Relaxed structures from a DFT study of these cases:
- a 2-atom Rh cluster on Ag(111)
- a single Rh adatom on Ag(111)
- a 3-atom Rh cluster on Ag(111)
- a 4-atom Rh cluster on Ag(111)
- a 5-atom Rh cluster on Ag(111)
- a 6-atom Rh cluster on Ag(111)

They can include metastable forms and reference structures, such as a clean host or a free molecule. Learned potentials proposed many of the starting structures, and made any amorphous part.

A slab (Ag64Rh3, net moment 1.8 μB), relaxed in PBEsol with the first 32 atoms held:
67
Lattice="11.467 0 0 5.7335 9.9307 0 0 0 25.4569" pbc="T T F"
Ag 1.433 0.827 1.989
Ag 4.3 0.827 1.989
Ag 7.167 0.827 1.989
Ag 10.034 0.827 1.989
Ag 2.867 3.31 1.989
Ag 5.734 3.31 1.989
Ag 8.601 3.31 1.989
Ag 11.467 3.31 1.989
Ag 4.3 5.793 1.989
Ag 7.167 5.793 1.989
Ag 10.034 5.793 1.989
Ag 12.901 5.793 1.989
Ag 5.734 8.275 1.989
Ag 8.601 8.275 1.989
Ag 11.467 8.275 1.989
Ag 14.333 8.275 1.989
Ag 2.867 1.655 4.33
Ag 5.734 1.655 4.33
Ag 8.601 1.655 4.33
Ag 11.467 1.655 4.33
Ag 4.3 4.138 4.33
Ag 7.167 4.138 4.33
Ag 10.034 4.138 4.33
Ag 12.901 4.138 4.33
Ag 5.734 6.621 4.33
Ag 8.601 6.621 4.33
Ag 11.467 6.621 4.33
Ag 14.333 6.621 4.33
Ag 7.167 9.103 4.33
Ag 10.034 9.103 4.33
Ag 12.9 9.103 4.33
Ag 15.767 9.103 4.33
Ag 11.424 0.004 6.618
Ag 4.306 2.525 6.592
Ag 5.758 4.999 6.618
Ag 4.3 7.447 6.645
Ag 12.917 7.409 6.618
Ag 8.559 9.914 6.592
Ag 11.501 9.903 6.592
Ag 8.564 0 6.683
Ag 7.169 2.447 6.668
Ag 1.462 2.502 6.668
Ag 10.04 2.483 6.652
Ag 2.883 4.934 6.683
Ag 8.597 4.959 6.652
Ag 11.462 4.97 6.652
Ag 7.185 7.478 6.683
Ag 10.002 7.463 6.668
Ag 4.3 0.827 8.674
Ag 1.303 0.815 8.889
Ag 5.787 3.428 8.889
Ag 11.541 8.169 8.89
Ag 9.95 0.828 8.97
Ag 8.596 3.31 8.976
Ag 11.468 3.306 8.976
Ag 12.94 5.72 8.97
Ag 4.307 5.796 8.973
Ag 10.035 5.795 8.976
Ag 7.209 5.864 8.97
Ag 5.726 8.28 8.973
Ag 14.333 8.266 8.973
Ag 7.058 0.827 9.244
Ag 2.921 3.215 9.243
Ag 8.654 8.369 9.244
Rh 2.887 0.844 10.96
Rh 5.02 2.042 10.96
Rh 10.725 9.526 10.96

A slab (Ag64Rh3, net moment 3.3 μB), relaxed in RPBE with the first 32 atoms held:
67
Lattice="11.9102 0 0 5.9551 10.3145 0 0 0 26.4407" pbc="T T F"
Ag 1.488 0.859 2.066
Ag 4.466 0.859 2.066
Ag 7.444 0.859 2.066
Ag 10.421 0.859 2.066
Ag 2.978 3.438 2.066
Ag 5.955 3.438 2.066
Ag 8.933 3.438 2.066
Ag 11.911 3.438 2.066
Ag 4.466 6.017 2.066
Ag 7.444 6.017 2.066
Ag 10.421 6.017 2.066
Ag 13.399 6.017 2.066
Ag 5.955 8.595 2.066
Ag 8.933 8.595 2.066
Ag 11.911 8.595 2.066
Ag 14.887 8.595 2.066
Ag 2.978 1.719 4.497
Ag 5.955 1.719 4.497
Ag 8.933 1.719 4.497
Ag 11.911 1.719 4.497
Ag 4.466 4.298 4.497
Ag 7.444 4.298 4.497
Ag 10.421 4.298 4.497
Ag 13.399 4.298 4.497
Ag 5.955 6.877 4.497
Ag 8.933 6.877 4.497
Ag 11.911 6.877 4.497
Ag 14.887 6.877 4.497
Ag 7.444 9.455 4.497
Ag 10.421 9.455 4.497
Ag 13.399 9.455 4.497
Ag 16.377 9.455 4.497
Ag 2.987 0.005 6.904
Ag 5.956 0 6.881
Ag 8.934 0 6.881
Ag 11.903 0.005 6.904
Ag 1.489 2.578 6.891
Ag 4.467 2.568 6.904
Ag 7.444 2.583 6.874
Ag 10.422 2.568 6.904
Ag 5.95 5.154 6.885
Ag 8.937 5.154 6.885
Ag 11.919 5.162 6.904
Ag 14.879 5.161 6.904
Ag 4.471 7.733 6.874
Ag 7.444 7.742 6.885
Ag 10.418 7.733 6.874
Ag 13.399 7.735 6.881
Ag 7.446 0.958 9.243
Ag 11.825 8.544 9.243
Ag 14.973 8.546 9.242
Ag 1.49 0.866 9.306
Ag 2.973 3.434 9.306
Ag 11.917 3.434 9.305
Ag 5.941 3.457 9.311
Ag 8.948 3.457 9.311
Ag 4.476 5.994 9.312
Ag 7.444 6.016 9.292
Ag 10.412 5.994 9.311
Ag 5.979 8.598 9.312
Ag 8.909 8.598 9.311
Ag 4.47 0.857 9.382
Ag 10.421 0.858 9.38
Ag 13.399 6.018 9.381
Rh 13.401 7.995 11.444
Rh 12.138 10.183 11.443
Rh 14.665 10.183 11.443

A slab (Ag64Rh3, net moment 2.2 μB), relaxed in PBEsol with the first 32 atoms held:
67
Lattice="11.467 0 0 5.7335 9.9307 0 0 0 25.4569" pbc="T T F"
Ag 1.433 0.827 1.989
Ag 4.3 0.827 1.989
Ag 7.167 0.827 1.989
Ag 10.034 0.827 1.989
Ag 2.867 3.31 1.989
Ag 5.734 3.31 1.989
Ag 8.601 3.31 1.989
Ag 11.467 3.31 1.989
Ag 4.3 5.793 1.989
Ag 7.167 5.793 1.989
Ag 10.034 5.793 1.989
Ag 12.901 5.793 1.989
Ag 5.734 8.275 1.989
Ag 8.601 8.275 1.989
Ag 11.467 8.275 1.989
Ag 14.333 8.275 1.989
Ag 2.867 1.655 4.33
Ag 5.734 1.655 4.33
Ag 8.601 1.655 4.33
Ag 11.467 1.655 4.33
Ag 4.3 4.138 4.33
Ag 7.167 4.138 4.33
Ag 10.034 4.138 4.33
Ag 12.901 4.138 4.33
Ag 5.734 6.621 4.33
Ag 8.601 6.621 4.33
Ag 11.467 6.621 4.33
Ag 14.333 6.621 4.33
Ag 7.167 9.103 4.33
Ag 10.034 9.103 4.33
Ag 12.9 9.103 4.33
Ag 15.767 9.103 4.33
Ag 5.725 0.005 6.629
Ag 8.595 0.008 6.639
Ag 4.301 2.489 6.637
Ag 7.166 2.48 6.639
Ag 10.034 2.478 6.646
Ag 12.897 2.485 6.639
Ag 5.738 4.963 6.638
Ag 11.472 4.967 6.647
Ag 14.332 4.973 6.642
Ag 4.318 7.437 6.61
Ag 7.17 7.445 6.639
Ag 10.034 7.449 6.638
Ag 12.89 7.449 6.639
Ag 8.596 9.926 6.637
Ag 17.193 9.928 6.642
Ag 8.613 4.957 6.651
Ag 14.42 8.226 8.858
Ag 1.434 0.834 8.954
Ag 4.261 0.85 8.951
Ag 10.069 0.837 8.993
Ag 7.091 0.869 8.965
Ag 2.861 3.307 8.954
Ag 5.724 3.325 8.957
Ag 8.603 3.292 8.985
Ag 11.467 3.311 8.96
Ag 4.314 5.772 8.971
Ag 7.18 5.785 8.952
Ag 10.05 5.798 8.984
Ag 12.91 5.759 8.996
Ag 5.757 8.274 8.971
Ag 8.581 8.276 8.957
Ag 11.39 8.32 8.963
Rh 12.916 7.611 10.957
Rh 14.207 9.836 10.958
Rh 13.685 8.652 12.891

A slab (Ag64Rh4, net moment 4.8 μB), relaxed in r2SCAN+rVV10 with the first 32 atoms held:
68
Lattice="11.5315 0 0 5.7657 9.9866 0 0 0 25.6" pbc="T T F"
Ag 1.441 0.832 2
Ag 4.324 0.832 2
Ag 7.207 0.832 2
Ag 10.09 0.832 2
Ag 2.883 3.329 2
Ag 5.766 3.329 2
Ag 8.649 3.329 2
Ag 11.532 3.329 2
Ag 4.324 5.826 2
Ag 7.207 5.826 2
Ag 10.09 5.826 2
Ag 12.973 5.826 2
Ag 5.766 8.322 2
Ag 8.649 8.322 2
Ag 11.532 8.322 2
Ag 14.414 8.322 2
Ag 2.883 1.664 4.354
Ag 5.766 1.664 4.354
Ag 8.649 1.664 4.354
Ag 11.532 1.664 4.354
Ag 4.324 4.161 4.354
Ag 7.207 4.161 4.354
Ag 10.09 4.161 4.354
Ag 12.973 4.161 4.354
Ag 5.766 6.658 4.354
Ag 8.649 6.658 4.354
Ag 11.532 6.658 4.354
Ag 14.414 6.658 4.354
Ag 7.207 9.154 4.354
Ag 10.09 9.154 4.354
Ag 12.973 9.154 4.354
Ag 15.856 9.154 4.354
Ag 8.674 0.015 6.592
Ag 7.207 2.538 6.637
Ag 4.36 7.469 6.637
Ag 12.938 7.475 6.637
Ag 11.502 9.963 6.637
Ag 2.887 0.002 6.703
Ag 1.442 2.497 6.691
Ag 4.329 2.478 6.716
Ag 10.088 2.505 6.697
Ag 5.747 4.983 6.706
Ag 8.646 4.98 6.704
Ag 11.536 4.995 6.703
Ag 14.401 5.005 6.716
Ag 7.195 7.493 6.704
Ag 10.068 7.476 6.681
Ag 5.772 9.98 6.697
Ag 7.187 0.854 8.77
Ag 14.421 8.297 8.768
Ag 1.466 0.836 9.031
Ag 10.145 0.862 9.023
Ag 2.891 3.333 9.032
Ag 11.548 3.346 9.031
Ag 7.193 5.816 9.032
Ag 10.066 5.801 9.034
Ag 8.618 8.311 9.034
Ag 11.466 8.282 9.018
Ag 4.341 0.805 9.142
Ag 5.769 3.321 9.079
Ag 8.649 3.303 9.142
Ag 4.318 5.835 9.081
Ag 12.959 5.851 9.141
Ag 5.747 8.332 9.139
Rh 6.268 0.012 11.127
Rh 8.382 1.235 11.121
Rh 13.243 7.909 11.126
Rh 15.362 9.124 11.12

A slab (Ag64Rh4, net moment 5.8 μB), relaxed in r2SCAN+rVV10 with the first 32 atoms held:
68
Lattice="11.5315 0 0 5.7657 9.9866 0 0 0 25.6" pbc="T T F"
Ag 1.441 0.832 2
Ag 4.324 0.832 2
Ag 7.207 0.832 2
Ag 10.09 0.832 2
Ag 2.883 3.329 2
Ag 5.766 3.329 2
Ag 8.649 3.329 2
Ag 11.532 3.329 2
Ag 4.324 5.826 2
Ag 7.207 5.826 2
Ag 10.09 5.826 2
Ag 12.973 5.826 2
Ag 5.766 8.322 2
Ag 8.649 8.322 2
Ag 11.532 8.322 2
Ag 14.414 8.322 2
Ag 2.883 1.664 4.354
Ag 5.766 1.664 4.354
Ag 8.649 1.664 4.354
Ag 11.532 1.664 4.354
Ag 4.324 4.161 4.354
Ag 7.207 4.161 4.354
Ag 10.09 4.161 4.354
Ag 12.973 4.161 4.354
Ag 5.766 6.658 4.354
Ag 8.649 6.658 4.354
Ag 11.532 6.658 4.354
Ag 14.414 6.658 4.354
Ag 7.207 9.154 4.354
Ag 10.09 9.154 4.354
Ag 12.973 9.154 4.354
Ag 15.856 9.154 4.354
Ag 0.004 0.006 6.694
Ag 2.885 0.001 6.688
Ag 5.771 0.01 6.672
Ag 1.457 2.492 6.665
Ag 4.336 2.496 6.672
Ag 7.21 2.498 6.687
Ag 10.073 2.493 6.663
Ag 2.884 4.992 6.685
Ag 5.764 4.998 6.684
Ag 8.637 4.981 6.664
Ag 11.538 4.997 6.659
Ag 4.322 7.489 6.694
Ag 7.215 7.49 6.694
Ag 10.094 7.505 6.665
Ag 12.973 7.492 6.685
Ag 14.418 9.982 6.684
Ag 11.523 3.243 8.909
Ag 10.012 5.86 8.91
Ag 4.338 0.84 9.025
Ag 7.214 0.845 9.028
Ag 10.081 0.819 9.04
Ag 2.933 3.306 9.027
Ag 5.78 3.328 9.028
Ag 4.34 5.82 9.047
Ag 7.191 5.823 9.04
Ag 13.037 5.862 9.005
Ag 5.772 8.326 9.024
Ag 14.418 8.338 9.047
Ag 11.537 8.376 9.028
Ag 1.462 0.832 9.053
Ag 8.639 3.323 9.083
Ag 8.658 8.34 9.053
Rh 12.844 4.102 11.091
Rh 10.346 4.308 11.119
Rh 11.417 6.573 11.093
Rh 11.92 5.215 13.022

A slab (Ag64Rh4, net moment 5.5 μB), relaxed in r2SCAN+rVV10 with the first 32 atoms held:
68
Lattice="11.5315 0 0 5.7657 9.9866 0 0 0 25.6" pbc="T T F"
Ag 1.441 0.832 2
Ag 4.324 0.832 2
Ag 7.207 0.832 2
Ag 10.09 0.832 2
Ag 2.883 3.329 2
Ag 5.766 3.329 2
Ag 8.649 3.329 2
Ag 11.532 3.329 2
Ag 4.324 5.826 2
Ag 7.207 5.826 2
Ag 10.09 5.826 2
Ag 12.973 5.826 2
Ag 5.766 8.322 2
Ag 8.649 8.322 2
Ag 11.532 8.322 2
Ag 14.414 8.322 2
Ag 2.883 1.664 4.354
Ag 5.766 1.664 4.354
Ag 8.649 1.664 4.354
Ag 11.532 1.664 4.354
Ag 4.324 4.161 4.354
Ag 7.207 4.161 4.354
Ag 10.09 4.161 4.354
Ag 12.973 4.161 4.354
Ag 5.766 6.658 4.354
Ag 8.649 6.658 4.354
Ag 11.532 6.658 4.354
Ag 14.414 6.658 4.354
Ag 7.207 9.154 4.354
Ag 10.09 9.154 4.354
Ag 12.973 9.154 4.354
Ag 15.856 9.154 4.354
Ag 1.476 2.483 6.642
Ag 4.375 2.494 6.642
Ag 10.061 2.471 6.642
Ag 11.524 5.03 6.642
Ag 10.064 7.534 6.643
Ag 14.388 9.941 6.643
Ag 0.033 0.009 6.701
Ag 2.866 0.03 6.722
Ag 7.242 2.493 6.722
Ag 5.759 4.993 6.694
Ag 8.639 4.958 6.7
Ag 14.388 5.018 6.7
Ag 4.327 7.493 6.694
Ag 7.208 7.483 6.694
Ag 12.952 7.46 6.722
Ag 11.531 9.985 6.689
Ag 11.531 3.329 8.764
Ag 10.002 0.698 8.915
Ag 3.04 3.318 8.911
Ag 10.02 5.965 8.912
Ag 4.334 0.838 9.037
Ag 7.206 0.816 9.037
Ag 5.858 3.327 9.034
Ag 4.325 5.821 9.042
Ag 7.209 5.826 9.042
Ag 14.367 8.239 9.034
Ag 5.762 8.321 9.041
Ag 11.518 8.328 9.038
Ag 8.601 8.401 9.034
Ag 1.389 0.924 9.284
Ag 8.753 3.321 9.281
Ag 12.916 5.734 9.288
Rh 10.818 2.021 11.043
Rh 13.024 3.362 11.044
Rh 10.746 4.596 11.044
Rh 11.556 3.35 13.025

A slab (Ag64Rh4, net moment 2.9 μB), relaxed in RPBE with the first 32 atoms held:
68
Lattice="11.9102 0 0 5.9551 10.3145 0 0 0 26.4407" pbc="T T F"
Ag 1.488 0.859 2.066
Ag 4.466 0.859 2.066
Ag 7.444 0.859 2.066
Ag 10.421 0.859 2.066
Ag 2.978 3.438 2.066
Ag 5.955 3.438 2.066
Ag 8.933 3.438 2.066
Ag 11.911 3.438 2.066
Ag 4.466 6.017 2.066
Ag 7.444 6.017 2.066
Ag 10.421 6.017 2.066
Ag 13.399 6.017 2.066
Ag 5.955 8.595 2.066
Ag 8.933 8.595 2.066
Ag 11.911 8.595 2.066
Ag 14.887 8.595 2.066
Ag 2.978 1.719 4.497
Ag 5.955 1.719 4.497
Ag 8.933 1.719 4.497
Ag 11.911 1.719 4.497
Ag 4.466 4.298 4.497
Ag 7.444 4.298 4.497
Ag 10.421 4.298 4.497
Ag 13.399 4.298 4.497
Ag 5.955 6.877 4.497
Ag 8.933 6.877 4.497
Ag 11.911 6.877 4.497
Ag 14.887 6.877 4.497
Ag 7.444 9.455 4.497
Ag 10.421 9.455 4.497
Ag 13.399 9.455 4.497
Ag 16.377 9.455 4.497
Ag 8.952 0.011 6.811
Ag 7.447 2.617 6.849
Ag 4.501 7.719 6.849
Ag 2.985 0.004 6.915
Ag 1.492 2.58 6.898
Ag 4.473 2.558 6.93
Ag 10.419 2.581 6.917
Ag 5.942 5.15 6.908
Ag 8.933 5.142 6.918
Ag 11.917 5.161 6.915
Ag 14.874 5.173 6.93
Ag 7.431 7.744 6.918
Ag 10.407 7.727 6.904
Ag 13.368 7.725 6.853
Ag 5.956 10.311 6.917
Ag 11.886 10.293 6.853
Ag 7.416 0.894 9.062
Ag 14.903 8.555 9.061
Ag 1.514 0.865 9.312
Ag 10.457 0.879 9.335
Ag 2.983 3.441 9.316
Ag 11.928 3.456 9.312
Ag 7.435 6.011 9.317
Ag 10.399 5.992 9.317
Ag 8.9 8.587 9.317
Ag 11.862 8.566 9.332
Ag 5.955 3.443 9.354
Ag 4.471 6.015 9.356
Ag 4.494 0.827 9.452
Ag 8.934 3.402 9.456
Ag 13.385 6.055 9.452
Ag 5.925 8.614 9.456
Rh 6.534 0.009 11.489
Rh 8.631 1.226 11.485
Rh 13.699 8.225 11.489
Rh 15.801 9.436 11.485

A slab (Ag64Rh4, net moment 2.7 μB), relaxed in PBEsol with the first 32 atoms held:
68
Lattice="11.467 0 0 5.7335 9.9307 0 0 0 25.4569" pbc="T T F"
Ag 1.433 0.827 1.989
Ag 4.3 0.827 1.989
Ag 7.167 0.827 1.989
Ag 10.034 0.827 1.989
Ag 2.867 3.31 1.989
Ag 5.734 3.31 1.989
Ag 8.601 3.31 1.989
Ag 11.467 3.31 1.989
Ag 4.3 5.793 1.989
Ag 7.167 5.793 1.989
Ag 10.034 5.793 1.989
Ag 12.901 5.793 1.989
Ag 5.734 8.275 1.989
Ag 8.601 8.275 1.989
Ag 11.467 8.275 1.989
Ag 14.333 8.275 1.989
Ag 2.867 1.655 4.33
Ag 5.734 1.655 4.33
Ag 8.601 1.655 4.33
Ag 11.467 1.655 4.33
Ag 4.3 4.138 4.33
Ag 7.167 4.138 4.33
Ag 10.034 4.138 4.33
Ag 12.901 4.138 4.33
Ag 5.734 6.621 4.33
Ag 8.601 6.621 4.33
Ag 11.467 6.621 4.33
Ag 14.333 6.621 4.33
Ag 7.167 9.103 4.33
Ag 10.034 9.103 4.33
Ag 12.9 9.103 4.33
Ag 15.767 9.103 4.33
Ag 8.625 0.015 6.555
Ag 7.168 2.526 6.6
Ag 4.338 7.427 6.601
Ag 10.011 7.434 6.648
Ag 12.865 7.432 6.6
Ag 11.437 9.907 6.6
Ag 2.87 0.002 6.667
Ag 1.436 2.483 6.654
Ag 4.305 2.464 6.68
Ag 10.032 2.491 6.663
Ag 5.715 4.955 6.667
Ag 8.597 4.953 6.668
Ag 11.471 4.966 6.667
Ag 14.321 4.978 6.68
Ag 7.156 7.451 6.668
Ag 5.74 9.925 6.662
Ag 7.144 0.85 8.717
Ag 14.34 8.248 8.715
Ag 1.455 0.831 8.978
Ag 10.078 0.851 8.974
Ag 2.874 3.314 8.978
Ag 5.736 3.305 9.021
Ag 11.481 3.325 8.979
Ag 4.296 5.799 9.023
Ag 7.153 5.784 8.978
Ag 10.01 5.769 8.981
Ag 11.408 8.24 8.97
Ag 8.569 8.265 8.981
Ag 4.315 0.8 9.089
Ag 8.6 3.286 9.09
Ag 12.885 5.817 9.089
Ag 5.714 8.285 9.088
Rh 6.258 0.017 11.059
Rh 8.319 1.209 11.053
Rh 13.184 7.886 11.058
Rh 15.25 9.071 11.052

A slab (Ag64Rh4, net moment 0.9 μB), relaxed in RPBE with the first 32 atoms held:
68
Lattice="11.9102 0 0 5.9551 10.3145 0 0 0 26.4407" pbc="T T F"
Ag 1.488 0.859 2.066
Ag 4.466 0.859 2.066
Ag 7.444 0.859 2.066
Ag 10.421 0.859 2.066
Ag 2.978 3.438 2.066
Ag 5.955 3.438 2.066
Ag 8.933 3.438 2.066
Ag 11.911 3.438 2.066
Ag 4.466 6.017 2.066
Ag 7.444 6.017 2.066
Ag 10.421 6.017 2.066
Ag 13.399 6.017 2.066
Ag 5.955 8.595 2.066
Ag 8.933 8.595 2.066
Ag 11.911 8.595 2.066
Ag 14.887 8.595 2.066
Ag 2.978 1.719 4.497
Ag 5.955 1.719 4.497
Ag 8.933 1.719 4.497
Ag 11.911 1.719 4.497
Ag 4.466 4.298 4.497
Ag 7.444 4.298 4.497
Ag 10.421 4.298 4.497
Ag 13.399 4.298 4.497
Ag 5.955 6.877 4.497
Ag 8.933 6.877 4.497
Ag 11.911 6.877 4.497
Ag 14.887 6.877 4.497
Ag 7.444 9.455 4.497
Ag 10.421 9.455 4.497
Ag 13.399 9.455 4.497
Ag 16.377 9.455 4.497
Ag 2.977 -0.001 6.888
Ag 5.955 0.001 6.889
Ag 8.935 0 6.887
Ag 11.911 0.007 6.899
Ag 1.496 2.581 6.889
Ag 4.468 2.578 6.888
Ag 7.444 2.579 6.889
Ag 10.415 2.581 6.889
Ag 2.98 5.15 6.888
Ag 5.956 5.159 6.887
Ag 8.932 5.15 6.89
Ag 11.911 5.157 6.882
Ag 7.451 7.732 6.899
Ag 10.427 7.74 6.89
Ag 13.394 7.742 6.888
Ag 16.371 7.733 6.899
Ag 11.91 3.336 9.243
Ag 10.333 6.067 9.244
Ag 13.492 6.07 9.239
Ag 1.51 0.846 9.318
Ag 10.402 0.846 9.318
Ag 4.475 0.864 9.302
Ag 7.437 0.865 9.302
Ag 5.957 3.429 9.301
Ag 4.491 6.007 9.317
Ag 7.423 6.007 9.317
Ag 5.957 8.596 9.302
Ag 8.932 8.62 9.317
Ag 14.892 8.622 9.318
Ag 2.999 3.427 9.354
Ag 8.915 3.427 9.359
Ag 11.912 8.618 9.356
Rh 10.621 4.411 11.438
Rh 13.209 4.412 11.431
Rh 11.916 6.651 11.434
Rh 11.921 5.159 13.377

A slab (Ag64Rh4, net moment 0.8 μB), relaxed in PBEsol with the first 32 atoms held:
68
Lattice="11.467 0 0 5.7335 9.9307 0 0 0 25.4569" pbc="T T F"
Ag 1.433 0.827 1.989
Ag 4.3 0.827 1.989
Ag 7.167 0.827 1.989
Ag 10.034 0.827 1.989
Ag 2.867 3.31 1.989
Ag 5.734 3.31 1.989
Ag 8.601 3.31 1.989
Ag 11.467 3.31 1.989
Ag 4.3 5.793 1.989
Ag 7.167 5.793 1.989
Ag 10.034 5.793 1.989
Ag 12.901 5.793 1.989
Ag 5.734 8.275 1.989
Ag 8.601 8.275 1.989
Ag 11.467 8.275 1.989
Ag 14.333 8.275 1.989
Ag 2.867 1.655 4.33
Ag 5.734 1.655 4.33
Ag 8.601 1.655 4.33
Ag 11.467 1.655 4.33
Ag 4.3 4.138 4.33
Ag 7.167 4.138 4.33
Ag 10.034 4.138 4.33
Ag 12.901 4.138 4.33
Ag 5.734 6.621 4.33
Ag 8.601 6.621 4.33
Ag 11.467 6.621 4.33
Ag 14.333 6.621 4.33
Ag 7.167 9.103 4.33
Ag 10.034 9.103 4.33
Ag 12.9 9.103 4.33
Ag 15.767 9.103 4.33
Ag 5.733 0.003 6.638
Ag 1.445 2.481 6.634
Ag 4.303 2.48 6.638
Ag 7.162 2.48 6.636
Ag 10.022 2.481 6.633
Ag 2.874 4.956 6.635
Ag 5.734 4.967 6.642
Ag 8.593 4.955 6.633
Ag 11.469 4.966 6.629
Ag 10.038 7.459 6.634
Ag 12.896 7.459 6.635
Ag 8.598 9.929 6.642
Ag 14.336 9.93 6.642
Ag 11.467 0.007 6.652
Ag 7.173 7.444 6.652
Ag 15.761 7.444 6.652
Ag 11.466 3.215 8.881
Ag 9.951 5.839 8.882
Ag 12.986 5.842 8.888
Ag 1.451 0.816 8.98
Ag 4.306 0.83 8.961
Ag 7.16 0.83 8.961
Ag 10.017 0.816 8.981
Ag 2.892 3.296 9.001
Ag 5.732 3.302 8.96
Ag 8.571 3.293 8.998
Ag 4.321 5.785 8.98
Ag 7.149 5.783 8.981
Ag 5.735 8.276 8.96
Ag 8.599 8.296 8.98
Ag 11.467 8.304 9.002
Ag 14.337 8.297 8.981
Rh 10.194 4.229 11.012
Rh 12.729 4.231 11.016
Rh 11.463 6.423 11.018
Rh 11.455 4.955 12.924

A slab (Ag64Rh5, net moment 4.6 μB), relaxed in r2SCAN+rVV10 with the first 32 atoms held:
69
Lattice="11.5315 0 0 5.7657 9.9866 0 0 0 25.6" pbc="T T F"
Ag 1.441 0.832 2
Ag 4.324 0.832 2
Ag 7.207 0.832 2
Ag 10.09 0.832 2
Ag 2.883 3.329 2
Ag 5.766 3.329 2
Ag 8.649 3.329 2
Ag 11.532 3.329 2
Ag 4.324 5.826 2
Ag 7.207 5.826 2
Ag 10.09 5.826 2
Ag 12.973 5.826 2
Ag 5.766 8.322 2
Ag 8.649 8.322 2
Ag 11.532 8.322 2
Ag 14.414 8.322 2
Ag 2.883 1.664 4.354
Ag 5.766 1.664 4.354
Ag 8.649 1.664 4.354
Ag 11.532 1.664 4.354
Ag 4.324 4.161 4.354
Ag 7.207 4.161 4.354
Ag 10.09 4.161 4.354
Ag 12.973 4.161 4.354
Ag 5.766 6.658 4.354
Ag 8.649 6.658 4.354
Ag 11.532 6.658 4.354
Ag 14.414 6.658 4.354
Ag 7.207 9.154 4.354
Ag 10.09 9.154 4.354
Ag 12.973 9.154 4.354
Ag 15.856 9.154 4.354
Ag 1.474 2.499 6.649
Ag 10.069 2.47 6.633
Ag 11.551 5.022 6.596
Ag 10.079 7.536 6.643
Ag 0.007 0.006 6.725
Ag 2.857 0.033 6.676
Ag 4.333 2.506 6.702
Ag 7.193 2.463 6.68
Ag 2.908 4.997 6.685
Ag 5.797 4.996 6.728
Ag 8.625 4.962 6.661
Ag 7.204 7.457 6.706
Ag 12.949 7.5 6.729
Ag 15.852 7.491 6.702
Ag 11.518 9.956 6.73
Ag 14.42 9.975 6.705
Ag 11.504 3.356 8.777
Ag 10.082 5.854 8.792
Ag 4.32 0.838 9.048
Ag 7.171 0.762 9.047
Ag 8.603 3.22 9.005
Ag 5.786 3.325 9.047
Ag 4.396 5.821 9.043
Ag 13.08 5.803 9.016
Ag 5.769 8.319 9.046
Ag 14.405 8.303 9.049
Ag 8.59 8.441 8.954
Ag 10.067 0.798 9.107
Ag 1.401 0.911 9.126
Ag 2.924 3.325 9.1
Ag 7.3 5.83 9.283
Ag 11.478 8.25 9.296
Rh 12.641 3.845 11.142
Rh 9.309 4.68 11.135
Rh 11.466 5.94 11.146
Rh 9.311 7.142 11.125
Rh 10.54 2.626 11.153

A slab (Ag64Rh5, net moment 6.6 μB), relaxed in r2SCAN+rVV10 with the first 32 atoms held:
69
Lattice="11.5315 0 0 5.7657 9.9866 0 0 0 25.6" pbc="T T F"
Ag 1.441 0.832 2
Ag 4.324 0.832 2
Ag 7.207 0.832 2
Ag 10.09 0.832 2
Ag 2.883 3.329 2
Ag 5.766 3.329 2
Ag 8.649 3.329 2
Ag 11.532 3.329 2
Ag 4.324 5.826 2
Ag 7.207 5.826 2
Ag 10.09 5.826 2
Ag 12.973 5.826 2
Ag 5.766 8.322 2
Ag 8.649 8.322 2
Ag 11.532 8.322 2
Ag 14.414 8.322 2
Ag 2.883 1.664 4.354
Ag 5.766 1.664 4.354
Ag 8.649 1.664 4.354
Ag 11.532 1.664 4.354
Ag 4.324 4.161 4.354
Ag 7.207 4.161 4.354
Ag 10.09 4.161 4.354
Ag 12.973 4.161 4.354
Ag 5.766 6.658 4.354
Ag 8.649 6.658 4.354
Ag 11.532 6.658 4.354
Ag 14.414 6.658 4.354
Ag 7.207 9.154 4.354
Ag 10.09 9.154 4.354
Ag 12.973 9.154 4.354
Ag 15.856 9.154 4.354
Ag 8.643 0.043 6.637
Ag 2.914 4.976 6.643
Ag 11.49 4.973 6.637
Ag 4.353 7.467 6.643
Ag 12.948 7.502 6.606
Ag 5.766 0.006 6.7
Ag 4.317 2.492 6.7
Ag 7.203 2.493 6.701
Ag 10.104 2.486 6.712
Ag 12.976 2.506 6.712
Ag 5.782 4.981 6.685
Ag 8.648 4.995 6.701
Ag 7.205 7.494 6.7
Ag 10.082 7.482 6.7
Ag 8.646 9.984 6.695
Ag 17.288 9.974 6.712
Ag 12.954 5.781 8.78
Ag 14.442 8.357 8.78
Ag 1.435 0.833 9.034
Ag 4.316 0.838 9.044
Ag 5.775 3.314 9.045
Ag 8.654 3.322 9.036
Ag 4.376 5.792 9.031
Ag 7.221 5.819 9.045
Ag 8.636 8.32 9.044
Ag 11.487 8.344 9.026
Ag 7.202 0.832 9.12
Ag 10.084 0.824 9.093
Ag 2.896 3.327 9.124
Ag 11.533 3.334 9.093
Ag 10.084 5.824 9.119
Ag 5.771 8.306 9.125
Rh 14.143 5.378 11.133
Rh 11.987 6.616 11.122
Rh 15.382 7.524 11.133
Rh 13.233 8.773 11.122
Rh 13.673 7.08 12.964
